Relaxed structures: amorphous SiO2/HfO2 with an oxide layer of 50% Al and 50% Pa

Each slab has the added oxide between SiO2 below and HfO2 above. Learned potentials melted, quenched and relaxed it. DFT then relaxed only its middle, for up to 12 steps.

A slab (Al4Hf24O112Pa4Si24), relaxed in r2SCAN:
168
Lattice="10.5 0 0 0 10.5 0 0 0 29" pbc="T T F"
O 4.976 3.59 5.243
O 7.311 4.863 5.294
O 5.118 6.359 5.303
O 5.819 0.955 5.444
O 6.064 8.851 5.355
O 8.697 2.614 5.549
O 8.28 0.032 5.575
O 0.345 1.408 5.621
O 3.318 1.573 5.721
Si 5.746 4.946 5.759
Si 4.845 2.131 5.995
Si 5.002 7.804 6.033
O 3.46 8.271 5.958
Si 6.719 10.214 5.98
Si 9.296 1.217 6.125
Si 8.514 4.124 6.107
O 9.864 5.05 6.052
Si 1.825 1.175 6.299
O 1.703 10.051 6.304
O 1.164 7.209 6.51
Si 2.095 8.552 6.785
Si 0.31 5.913 7.084
O 5.679 4.941 7.392
O 5.481 2.404 7.505
O 1.847 2.175 7.587
O 7.958 3.794 7.603
O 5.318 7.782 7.633
O 6.62 9.999 7.617
O 9.252 0.925 7.754
O 1.253 4.799 7.816
Si 6.4 3.652 8.076
O 9.771 6.56 8.109
O 2.117 8.838 8.383
Si 1.799 3.466 8.565
Si 5.643 9.071 8.566
O 8.858 8.914 8.783
O 4.357 10.012 8.884
Si 8.971 0.03 9.067
O 3.147 3.807 9.375
Si 9.386 7.503 9.383
Si 2.932 9.721 9.539
O 0.695 2.828 9.659
O 6.486 3.494 9.655
O 2.328 0.681 9.843
O 10.402 0.153 9.908
O 7.774 0.521 10.034
O 6.185 8.45 9.958
O 8.152 6.777 10.194
O 5.68 5.841 10.448
Si 1.113 1.493 10.54
O 0.008 7.898 10.455
Si 6.666 7.1 10.717
Si 6.009 4.313 10.936
Si 3.152 3.776 10.996
O 3.287 9.166 11.052
Al 10.416 9.405 11.351
O 4.664 3.581 11.493
O 2.149 2.616 11.615
Al 7.375 0.132 11.687
O 2.501 5.046 11.75
O 0.584 0.826 11.961
O 7.036 4.318 12.147
O 5.716 10.145 12.063
O 8.904 9.82 12.212
O 6.569 7.339 12.349
Si 4.204 9.655 12.345
O 0.826 8.799 12.819
O 7.725 1.333 13.021
O 3.445 0.327 13.202
Hf 1.502 4.143 13.205
O 0.222 5.715 13.327
O 4.234 8.247 13.265
Hf 10.001 0.833 13.57
Si 5.501 7.27 13.584
Al 6.471 4.523 13.748
O 10.428 2.94 13.761
O 5.125 5.71 13.981
Pa 0.839 7.408 14.248
O 2.838 2.822 14.418
Si 2.801 1.106 14.485
Si 7.16 1.736 14.489
O 6.122 2.969 14.535
O 1.252 0.667 14.647
O 7.657 5.224 14.734
O 2.354 5.41 14.656
O 9.568 9.724 14.783
O 6.261 7.908 14.91
O 8.637 1.885 15.228
O 6.579 0.43 15.313
Al 9.852 3.119 15.433
O 9.246 7.199 15.425
Pa 7.902 9.052 15.59
O 3.762 0.748 15.77
Si 8.46 5.835 15.928
Pa 3.593 4.411 15.965
O 9.556 4.646 16.247
O 1.259 7.842 16.205
O 0.591 2.582 16.549
O 7.541 6.455 17.168
Pa 5.263 0.812 17.294
O 2.101 4.964 17.282
O 3.786 2.837 17.37
O 4.411 6.039 17.418
O 6.752 9.295 17.408
O 6.397 2.406 17.471
O 9.303 9.558 17.483
O 4.28 9.229 17.679
Hf 10.482 0.968 17.855
O 9.106 2.524 17.911
Hf 5.579 7.613 17.975
Hf 0.276 8.01 17.966
Hf 0.24 4.069 18.125
O 10.093 6.098 18.13
O 1.328 9.92 18.255
O 1.141 2.118 18.924
Hf 3.03 5.855 19.121
O 1.856 7.573 19.101
Hf 7.658 2.675 19.204
O 6.983 4.526 19.161
Hf 8.281 6.012 19.212
Hf 2.981 9.35 19.194
Hf 8.032 9.582 19.238
O 6.776 0.693 19.255
Hf 2.972 2.731 19.284
O 3.866 0.804 19.416
O 6.955 7.693 19.41
O 9.463 0.589 19.636
O 1.677 4.421 19.582
O 4.304 7.643 19.64
O 9.425 4.235 19.726
O 4.22 4.293 19.726
O 9.481 7.988 19.666
O 3.044 2.527 21.331
O 8.295 2.522 21.331
O 3.046 6.019 21.326
O 8.293 6.024 21.326
O 3.043 9.536 21.323
O 8.292 9.535 21.322
O 0.319 2.525 21.53
O 5.569 2.521 21.52
O 0.316 6.022 21.523
O 5.567 6.018 21.527
O 0.317 9.526 21.52
O 5.566 9.521 21.523
Hf 4.45 0.772 21.812
Hf 9.7 0.775 21.815
Hf 4.451 4.268 21.817
Hf 9.703 4.271 21.818
Hf 4.456 7.77 21.813
Hf 9.704 7.775 21.81
Hf 1.787 2.523 22.917
Hf 7.034 2.519 22.913
Hf 1.789 6.022 22.909
Hf 7.039 6.019 22.912
Hf 1.788 9.526 22.907
Hf 7.039 9.523 22.909
O 0.635 0.772 23.341
O 3.077 0.775 23.285
O 5.883 0.772 23.338
O 8.326 0.771 23.287
O 0.638 4.276 23.344
O 3.079 4.273 23.29
O 5.886 4.267 23.342
O 8.326 4.274 23.286
O 0.641 7.774 23.332
O 3.08 7.775 23.279
O 5.892 7.77 23.338
O 8.331 7.776 23.279

A slab (Al4Hf24O112Pa4Si24), relaxed in r2SCAN:
168
Lattice="10.5 0 0 0 10.5 0 0 0 30" pbc="T T F"
O 4.485 0.013 5.188
O 4.401 7.62 5.25
O 4.502 2.638 5.734
O 2.312 8.982 5.828
Si 3.951 9.093 5.787
O 3.802 5.15 5.93
Si 5.057 1.201 6.185
O 6.688 1.162 6.35
Si 4.222 6.594 6.531
O 2.048 3.235 6.562
Si 3.596 3.694 6.578
O 0.42 6.954 6.965
Si 1.615 8.083 7.037
O 8.996 0.065 7.237
O 10.227 4.294 7.187
O 5.656 6.439 7.273
O 4.698 9.013 7.25
O 2.917 7.122 7.446
O 8.428 6.353 7.463
Si 7.608 0.792 7.666
O 4.47 0.941 7.702
Si 0.862 3.185 7.662
Si 9.959 5.845 7.704
O 0.477 1.61 7.845
O 0.916 9.347 7.838
Si 10.395 0.1 8.099
O 4.059 3.789 8.126
Si 6.963 6.134 8.165
Si 5.059 10.08 8.398
O 8.03 2.126 8.537
O 6.933 4.547 8.456
O 6.671 10.283 8.565
O 1.39 3.783 9.089
Si 3.012 3.369 9.342
O 10.255 5.965 9.311
Si 7.216 3.262 9.376
O 6.86 7.092 9.483
O 2.926 1.768 9.569
O 4.189 9.895 9.747
O 10.091 10.455 9.692
O 5.913 2.621 10.089
Si 3.225 0.482 10.463
O 8.274 3.809 10.497
O 0.62 8.128 10.48
O 2.099 6.005 10.595
Si 0.527 6.514 10.642
O 3.655 3.96 10.729
Si 0.364 9.651 10.874
O 1.859 10.351 11.037
Si 7.036 7.474 11.051
O 8.537 7.203 11.619
O 6.93 9.009 11.573
Al 5.312 2.433 11.706
Si 2.783 5.024 11.659
O 4.049 1.037 11.808
O 6.013 6.49 11.87
Si 8.401 3.324 12.008
O 0.098 6.032 12.103
O 9.944 9.752 12.228
O 9.55 2.244 12.267
O 6.988 2.583 12.468
O 1.793 4.045 12.461
O 3.725 5.731 12.719
Al 8.338 8.89 12.679
O 8.326 4.599 13.075
Al 9.199 6.243 13.136
Si 5.1 6.423 13.194
Al 3.024 0.497 13.285
O 1.631 1.568 13.268
O 4.838 3.164 13.278
O 2.587 9.367 13.492
Si 1.623 3.132 13.743
O 4.705 7.865 13.784
Pa 9.749 1.046 14.029
O 8.238 7.588 13.975
O 8.274 10.063 14.126
Hf 6.734 3.663 14.325
O 5.795 5.554 14.389
O 0.21 3.279 14.459
Si 3.324 8.356 14.485
O 4.035 1.059 14.599
Si 4.184 2.643 14.704
O 10.022 5.954 14.812
O 8.357 2.464 14.867
O 2.769 3.396 14.873
O 2.411 7.124 14.97
O 0.539 0.969 15.697
O 5.31 3.103 15.761
Hf 9.565 4.224 15.796
Hf 8.296 8.449 15.832
O 10.244 8.557 15.837
O 3.76 9.179 15.836
O 7.564 4.626 15.93
Hf 0.849 6.969 16.119
O 6.033 7.928 16.312
O 7.638 10.082 16.841
Pa 6.086 5.854 16.935
O 0.504 5.139 17.04
Si 1.033 1.1 17.227
O 8.079 6.782 17.157
Pa 5.153 9.707 17.201
O 4.117 5.089 17.407
O 9.405 3.184 17.523
O 1.677 2.569 17.629
O 2.081 10.454 17.69
O 4.6 1.31 17.841
O 1.659 7.621 17.933
O 10.222 0.596 18.102
Pa 3.999 3.123 18.409
O 6.237 3.959 18.446
O 9.495 8.456 18.415
O 4.258 8.218 18.713
Hf 0.514 4.003 18.778
Hf 8.441 10.286 18.818
O 6.414 9.585 18.887
Hf 0.916 9.416 18.974
Hf 8.134 3.141 19.124
O 6.418 6.45 19.164
O 9.061 5.066 19.313
Hf 8.504 6.973 19.306
Hf 2.736 6.856 19.508
O 7.514 1.34 19.655
O 1.157 5.58 19.88
O 9.995 2.693 20.003
O 3.942 5.031 19.979
O 2.123 3.161 20.122
O 9.805 9.899 20.324
Hf 5.925 4.95 20.447
O 1.631 8.198 20.445
Hf 5.44 8.603 20.369
O 4.806 2.698 20.46
O 1.71 0.351 20.65
O 7.414 8.117 20.782
O 7.262 3.611 20.871
O 4.551 10.21 21.026
O 9.685 7.129 21.072
O 4.073 7.344 21.27
Hf 0.748 1.95 21.398
Hf 3.383 3.756 21.749
Hf 6.287 1.867 21.814
Hf 0.398 5.655 21.962
O 6.654 5.974 21.983
Hf 0.277 9.089 21.962
O 6.967 0.015 22.11
O 2.422 5.385 22.255
Hf 3.325 0.294 22.49
O 0.015 3.719 22.536
O 10.474 0.551 22.632
Hf 8.188 7.337 22.571
O 2.573 2.223 22.662
O 7.995 2.426 22.828
O 5.207 3.846 22.764
O 2.04 9.349 22.793
O 0.953 7.26 23.041
Hf 3.045 7.418 23.045
O 9.13 9.017 23.188
O 5.042 1.037 23.314
O 9.251 5.759 23.277
Hf 8.763 0.675 23.748
O 4.162 9.151 23.745
Hf 6.081 9.602 23.727
Hf 5.849 5.559 23.787
O 6.647 7.63 23.897
Hf 8.887 3.802 23.962
O 4.095 6.291 24.289
O 7.233 4.561 24.761
O 9.486 2.147 24.866
O 7.321 10.483 24.917

A slab (Al4Hf24O112Pa4Si24), relaxed in r2SCAN:
168
Lattice="10.5 0 0 0 10.5 0 0 0 29" pbc="T T F"
O 0.985 2.749 5.243
O 1.237 5.369 5.37
O 4.037 5.784 5.441
O 2.121 0.061 5.617
O 10.129 0.573 5.618
O 2.299 7.861 5.595
O 9.185 4.072 5.825
Si 0.334 4.105 5.94
O 6.572 4.59 5.928
Si 2.515 6.272 5.918
O 8.583 8.67 5.922
Si 1.067 1.28 5.952
O 7.373 2.01 6.005
O 6.233 7.219 5.989
Si 5.492 5.781 6.255
Si 7.741 3.559 6.456
Si 1.964 9.177 6.492
Si 9.562 9.841 6.53
O 6.373 9.893 6.462
Si 7.108 8.425 6.621
Si 7.122 0.737 7.02
O 0.416 9.106 7.042
O 8.574 0.166 7.547
O 1.441 1.63 7.521
O 0.587 4.054 7.541
O 2.531 6.176 7.535
O 5.068 5.57 7.815
O 2.905 9.26 7.818
O 7.752 3.458 8.112
O 3.155 3.699 8.085
O 7.347 8.009 8.181
O 6.284 1.317 8.276
Si 1.657 3.068 8.257
Si 3.575 5.255 8.369
Si 7.235 2.319 9.199
Si 2.954 9.371 9.434
Si 7.947 8.229 9.64
O 9.102 9.353 9.818
O 4.529 9.463 9.801
O 2.283 0.226 9.908
O 1.18 2.979 9.88
O 3.543 5.67 9.925
O 8.531 6.739 9.857
O 8.316 1.399 10.008
O 2.29 8.011 10.123
O 6.414 3.042 10.373
O 1.129 5.529 10.678
O 6.771 8.656 10.674
Si 9.069 0.169 10.813
Si 2.437 6.532 10.767
Si 0.423 4.11 10.944
O 9.343 4.468 10.922
Si 5.531 9.642 11.038
Al 1.567 1.239 11.069
O 10.477 0.738 11.215
Si 8.584 5.905 11.215
O 5.946 0.675 11.398
Si 6.162 2.261 11.786
O 7.07 5.682 11.763
O 8.458 10.054 12.215
O 4.742 2.864 12.268
O 0.662 3.199 12.274
O 2.753 6.614 12.34
O 9.328 6.903 12.266
O 4.796 9.04 12.35
O 2.611 1.402 12.442
O 7.213 2.609 12.958
Si 3.588 2.371 13.239
Si 6.544 5.94 13.284
O 2.693 3.817 13.536
O 5.086 5.385 13.531
Al 3.399 5.535 13.54
O 6.561 7.594 13.637
Pa 8.926 8.508 13.603
Si 5.29 8.681 13.846
O 0.318 9.511 13.806
Si 1.065 3.329 13.885
O 7.669 5.338 14.244
O 10.436 4.349 14.403
O 9.432 1.81 14.489
Hf 8.213 3.415 14.542
O 4.043 8.041 14.621
O 5.917 9.963 14.564
O 4.122 1.906 14.705
O 10.318 7.155 14.807
Pa 1.869 8.316 14.846
O 1.44 2.13 14.929
O 2.553 5.961 14.976
O 2.501 10.214 15.191
O 8.606 9.709 15.258
Pa 10.238 0.507 15.765
Hf 5.85 0.892 15.912
Al 2.883 1.273 15.949
O 7.052 2.546 15.953
Hf 10.296 5.63 16.133
O 8.797 4.301 16.403
O 0.606 9.219 16.371
Al 2.66 5.59 16.681
O 1.377 4.364 16.777
O 4.259 0.854 17.028
O 1.497 6.896 16.972
O 4.217 5.861 17.418
O 5.985 8.072 17.357
O 6.772 0.196 17.508
O 1.863 1.466 17.509
O 9.465 1.68 17.593
O 9.365 6.884 17.591
Hf 7.919 3.152 17.895
O 9.369 9.532 17.981
O 2.542 8.974 18.086
O 5.814 2.902 18.341
Hf 4.284 7.972 18.26
Hf 0.564 8.306 18.265
Hf 7.615 8.621 18.302
Hf 1.264 3.211 18.486
O 9.937 4.13 18.757
O 7.272 4.861 18.865
O 3.019 4.068 18.969
Pa 5.023 4.693 19.205
Hf 2.629 0.237 19.268
Hf 5.882 0.8 19.293
O 4.551 9.702 19.339
Hf 9.418 0.52 19.383
Hf 9.165 5.867 19.4
O 0.741 9.9 19.552
O 7.79 1.967 19.709
O 7.547 9.959 19.745
O 0.648 1.873 19.844
O 4.351 6.773 19.794
O 0.369 6.991 19.772
O 7.743 7.275 19.789
O 4.043 1.664 19.857
O 2.365 0.549 21.473
O 5.874 0.552 21.471
O 9.375 0.552 21.466
O 2.362 5.801 21.475
O 5.872 5.806 21.471
O 9.369 5.805 21.477
O 2.367 3.073 21.673
O 5.87 3.077 21.663
O 9.368 3.079 21.664
O 2.377 8.326 21.67
O 5.877 8.329 21.661
O 9.38 8.327 21.669
Hf 0.616 1.959 21.956
Hf 4.12 1.962 21.958
Hf 7.622 1.961 21.952
Hf 0.626 7.21 21.963
Hf 4.126 7.212 21.956
Hf 7.626 7.212 21.957
Hf 2.368 4.544 23.058
Hf 5.871 4.546 23.052
Hf 9.369 4.545 23.058
Hf 2.378 9.795 23.058
Hf 5.879 9.794 23.053
Hf 9.379 9.797 23.054
O 0.621 0.584 23.427
O 4.123 0.586 23.426
O 7.63 0.586 23.422
O 0.62 5.834 23.435
O 4.119 5.836 23.424
O 7.617 5.838 23.43
O 0.614 3.393 23.485
O 4.122 3.397 23.483
O 7.618 3.395 23.481
O 0.631 8.642 23.49
O 4.133 8.645 23.485
O 7.626 8.645 23.483

A slab (Al4Hf24O112Pa4Si24), relaxed in r2SCAN:
168
Lattice="10.5 0 0 0 10.5 0 0 0 29" pbc="T T F"
O 5.09 1.649 5.181
O 2.459 2.173 5.196
O 3.092 10.142 5.163
O 7.808 2.2 5.445
O 2.63 7.328 5.47
Si 3.602 1.123 5.666
O 6.095 4.151 5.707
O 10.441 2.784 5.76
O 9.418 0.23 5.924
Si 6.279 2.517 5.897
O 2.141 4.635 5.854
O 0.182 6.115 5.916
Si 3.26 8.761 6.013
Si 1.507 3.139 6.093
Si 9.194 1.832 6.222
Si 1.749 6.162 6.246
O 4.846 8.746 6.237
O 8.343 5.433 6.353
O 9.32 8.074 6.48
Si 6.777 5.261 6.697
O 6.265 6.781 6.653
O 7.219 9.412 6.775
Si 9.443 6.507 6.852
Si 8.832 9.543 6.876
Si 6.088 8.315 7.143
O 3.617 1.126 7.297
O 6.202 2.205 7.496
O 2.619 8.9 7.491
O 1.699 2.822 7.688
O 8.988 1.961 7.847
O 1.749 6.509 7.853
O 6.53 4.688 8.197
Si 3.077 2.262 8.324
O 4.138 3.494 8.424
O 9.324 9.931 8.375
O 9.465 6.393 8.483
Si 5.746 3.326 8.574
Si 2.61 7.685 8.565
O 5.972 8.357 8.775
O 3.969 6.852 8.879
Si 9.053 0.874 9.078
Si 5.169 7.385 9.778
O 7.698 0.596 9.944
O 2.828 1.778 9.857
O 2.033 8.299 9.929
O 6.341 2.847 9.954
Si 9.702 6.502 10.088
O 10.181 1.299 10.164
O 5.915 6.092 10.341
O 10.094 8 10.62
O 0.303 5.541 10.804
O 8.397 6.111 10.978
O 4.601 8.229 11.001
O 4.471 0.332 11.186
Si 1.04 8.517 11.184
Si 3.555 1.639 11.293
Si 7.56 0.35 11.546
Si 6.162 2.951 11.532
O 4.515 2.97 11.643
Si 6.929 5.848 11.558
O 0.998 10.074 11.641
Si 10.389 0.786 11.715
Si 4.991 9.483 11.914
O 6.596 9.631 11.965
O 6.797 4.317 12.066
O 9.007 0.036 12.163
O 6.962 1.726 12.192
O 1.502 7.63 12.497
O 2.708 1.662 12.659
O 0.138 1.997 12.723
O 6.547 6.786 12.791
O 2.035 4.434 12.99
Pa 0.315 5.636 12.975
O 4.242 9.206 13.307
O 9.415 6.844 13.917
O 5.097 2.195 14.021
Pa 3.312 3.167 14.019
O 4.29 6.288 14.143
Si 5.936 6.42 14.265
Al 10.407 2.395 14.42
O 9.548 3.992 14.374
Pa 2.966 8.033 14.513
O 6.591 5.032 14.743
O 1.196 6.315 14.858
O 9.643 1.104 15.226
O 6.256 7.634 15.239
O 1.518 2.765 15.323
Al 8.1 4.426 15.321
O 0.779 8.976 15.46
Hf 10.105 7.247 15.732
O 3.263 9.774 15.725
Hf 5.88 1.595 15.751
O 6.481 10.31 15.792
O 7.431 2.901 16.127
Al 10.064 10.206 16.052
O 3.946 2.524 16.213
Al 7.029 8.752 16.284
O 8.84 8.859 16.297
O 8.678 5.803 16.446
O 2.991 7.33 16.498
Hf 2.271 9.449 17.365
O 0.588 0.234 17.493
Pa 2.399 2.791 17.59
O 3.524 4.623 17.747
O 5.812 1.454 17.806
O 1.056 4.704 17.809
O 0.795 7.731 17.752
O 6.227 4.57 17.949
O 6.615 7.858 17.865
O 3.137 0.717 18.243
Hf 7.406 2.729 18.206
Hf 7.598 6.036 18.214
Hf 2.463 6.346 18.188
O 8.839 1.516 18.46
O 8.642 4.202 18.749
O 3.47 8.472 18.674
O 9.18 6.484 19.342
Hf 10.31 0.698 19.397
Hf 4.798 1.066 19.448
Hf 4.882 4.502 19.431
Hf 10.417 4.632 19.447
Hf 5.216 7.956 19.435
O 3.677 2.837 19.482
Hf 10.338 8.112 19.528
O 9.119 9.597 19.489
O 3.911 6.246 19.62
O 0.81 2.711 19.669
O 1.186 6.257 19.945
O 1.194 9.674 19.944
O 5.816 9.815 19.902
O 6.252 2.716 19.959
O 6.4 6.218 19.954
O 5.14 0.988 21.588
O 10.39 0.993 21.576
O 5.135 4.482 21.59
O 10.386 4.488 21.577
O 5.137 7.979 21.59
O 10.388 7.99 21.578
O 2.42 0.987 21.772
O 7.668 0.985 21.782
O 2.415 4.492 21.774
O 7.662 4.483 21.79
O 2.417 7.99 21.774
O 7.666 7.985 21.785
Hf 1.302 2.739 22.055
Hf 6.551 2.733 22.077
Hf 1.301 6.24 22.058
Hf 6.551 6.234 22.076
Hf 1.302 9.739 22.058
Hf 6.554 9.735 22.072
Hf 3.886 0.986 23.169
Hf 9.143 0.986 23.167
Hf 3.884 4.487 23.171
Hf 9.143 4.484 23.169
Hf 3.884 7.986 23.171
Hf 9.141 7.986 23.168
O 5.181 2.733 23.549
O 10.438 2.739 23.534
O 5.182 6.231 23.549
O 10.437 6.237 23.535
O 5.18 9.735 23.539
O 10.436 9.741 23.533
O 2.739 2.738 23.585
O 7.996 2.733 23.602
O 2.739 6.24 23.59
O 7.997 6.237 23.598
O 2.738 9.738 23.593
O 7.995 9.737 23.598

A slab (Al4Hf24O112Pa4Si24), relaxed in r2SCAN:
168
Lattice="10.5 0 0 0 10.5 0 0 0 29" pbc="T T F"
O 4.387 8.602 5.119
O 2.157 7.042 5.259
O 7.006 9.18 5.285
O 1.742 9.541 5.338
O 4.971 0.527 5.53
O 9.665 8.575 5.547
Si 2.89 8.423 5.695
Si 5.517 9.542 5.836
O 10.315 5.756 5.939
O 5.868 2.868 5.974
O 2.182 4.626 5.999
O 7.888 6.806 6.043
O 10.125 0.453 6.067
O 8.047 4.34 6.144
Si 8.16 8.385 6.118
Si 1.388 6 6.237
Si 0.329 9.527 6.157
O 3.144 2.26 6.282
Si 4.702 1.822 6.441
O 0.4 2.81 6.458
Si 8.85 5.644 6.608
Si 1.938 3.24 6.762
Si 7.188 3.207 6.866
Si 9.874 1.693 7.039
O 8.286 2.009 7.021
O 3.113 8.473 7.312
O 5.635 9.435 7.449
O 8.072 8.752 7.712
O 0.643 9.047 7.695
O 1.496 6.551 7.768
O 4.987 1.571 8.033
O 8.966 5.626 8.231
Si 1.843 8.073 8.236
O 1.97 3.516 8.347
O 6.578 3.609 8.335
O 10.328 1.296 8.524
Si 6.776 9.222 8.576
O 7.348 0.082 9.218
Si 5.481 2.664 9.159
O 6.076 8.335 9.716
Si 2.472 3.529 9.834
O 2.307 7.856 9.763
O 4.083 3.161 9.869
Si 8.784 5.472 9.88
Si 0.079 1.539 10.127
O 7.156 5.976 10.218
O 2.425 5.061 10.304
O 6.337 2.077 10.413
O 9.137 4.054 10.375
Si 7.579 1.034 10.489
O 1.336 2.557 10.531
O 9.063 1.548 10.747
Si 2.762 6.574 10.694
O 9.746 6.624 10.694
Si 6.033 7.012 10.669
O 4.419 6.646 10.823
O 0.641 0.166 10.853
O 7.222 0.049 11.758
O 1.741 6.749 11.97
Si 0.074 6.949 12.047
O 6.414 7.719 12.115
O 2.385 9.381 12.29
Si 0.796 9.917 12.259
O 10.396 8.566 12.355
Pa 5.758 9.569 12.711
O 10.078 6.116 13.36
O 0.53 0.352 13.605
O 4.265 7.716 13.58
Si 2.908 8.649 13.63
O 5.614 0.918 13.755
O 7.123 9.208 14.275
O 3.582 9.91 14.424
O 1.766 7.927 14.489
O 3.91 2.792 14.669
O 0.734 3.602 14.695
Al 10.226 5.026 14.671
Si 5.114 1.802 14.99
Al 4.859 6.922 15.121
O 3.595 5.754 15.395
O 6.379 6.14 15.404
Hf 0.296 0.944 15.489
O 8.565 4.742 15.566
O 6.386 2.571 15.655
Pa 2.584 4.048 15.805
O 9.468 9.846 15.871
O 0.555 5.871 16.032
O 8.642 7.395 16.005
Al 7.913 3.179 16.109
O 5.167 8.409 16.143
Si 7.735 6.062 16.211
Pa 0.554 7.947 16.194
Pa 7.429 9.362 16.229
O 1.51 9.922 16.225
O 9.182 2.029 16.259
O 4.758 0.886 16.384
Hf 3.538 9.627 16.424
O 1.837 1.98 16.487
O 2.613 7.811 17.254
O 4.554 3.811 17.431
O 7.252 0.585 17.804
O 7.416 3.287 17.89
O 2.104 4.221 17.939
O 7.675 5.941 17.855
Hf 5.517 2.168 17.983
O 0.082 0.676 18.105
O 7.45 8.501 18.198
O 10.294 8.124 18.261
O 3.747 9.727 18.415
Hf 8.925 1.842 18.512
Hf 1.579 2.126 18.506
O 10.391 3.296 18.531
Al 8.747 7.33 18.837
O 3.632 2.014 18.89
O 4.689 6.14 19.122
Hf 3.396 7.649 19.123
Hf 3.706 4.444 19.303
Hf 7.364 4.585 19.579
Hf 0.528 4.877 19.705
O 9.182 5.816 19.742
O 2.137 6.04 19.667
Hf 0.166 9.762 19.683
Hf 7.055 9.868 19.709
O 5.697 0.915 19.76
O 8.859 0.436 19.93
O 5.573 3.597 19.936
Hf 3.77 0.275 20.036
O 1.731 0.669 19.977
O 8.56 3.16 20.173
O 1.888 3.412 20.25
O 8.827 8.48 20.241
O 1.899 8.617 20.191
O 5.266 8.754 20.193
O 0.134 4.54 21.821
O 3.635 4.541 21.822
O 7.136 4.537 21.821
O 0.142 9.791 21.817
O 3.641 9.786 21.817
O 7.136 9.79 21.82
O 0.135 2.015 22.015
O 3.638 2.013 22.008
O 7.133 2.012 22.012
O 0.132 7.263 22.015
O 3.635 7.261 22.018
O 7.139 7.259 22.009
Hf 1.886 3.13 22.301
Hf 5.384 3.132 22.303
Hf 8.884 3.13 22.303
Hf 1.885 8.377 22.3
Hf 5.388 8.378 22.302
Hf 8.885 8.38 22.3
Hf 0.137 0.542 23.401
Hf 3.638 0.542 23.399
Hf 7.134 0.544 23.403
Hf 0.13 5.792 23.406
Hf 3.632 5.792 23.408
Hf 7.136 5.793 23.405
O 1.889 1.688 23.824
O 5.383 1.693 23.831
O 8.883 1.692 23.83
O 1.883 4.496 23.776
O 5.382 4.5 23.778
O 8.883 4.5 23.776
O 1.879 6.938 23.83
O 5.388 6.941 23.828
O 8.881 6.944 23.835
O 1.89 9.746 23.772
O 5.389 9.749 23.774
O 8.889 9.753 23.768
